Relaxed crystal structures

Ba3P2O6 (R-3m), no spin, relaxed in r2SCAN:
{"group": "R-3m", "cell": {"a": 5.391, "c": 24.731}, "sites": [["Ba", "3a", 0, 0, 0], ["Ba", "6c", 0, 0, 0.1446], ["P", "6c", 0, 0, 0.4122], ["O", "18h", 0.4883, 0.5117, 0.1043]]}

Ba3P2O6 (R-3m), no spin, relaxed in r2SCAN:
{"group": "R-3m", "cell": {"a": 5.602, "c": 20.845}, "sites": [["Ba", "3a", 0, 0, 0], ["Ba", "6c", 0, 0, 0.2054], ["P", "6c", 0, 0, 0.4008], ["O", "18h", 0.1827, 0.8173, 0.098]]}

Ba3As2O6 (R-3m), no spin, relaxed in r2SCAN:
{"group": "R-3m", "cell": {"a": 5.791, "c": 20.719}, "sites": [["Ba", "3a", 0, 0, 0], ["Ba", "6c", 0, 0, 0.2005], ["As", "6c", 0, 0, 0.3959], ["O", "18h", 0.1752, 0.8248, 0.0984]]}
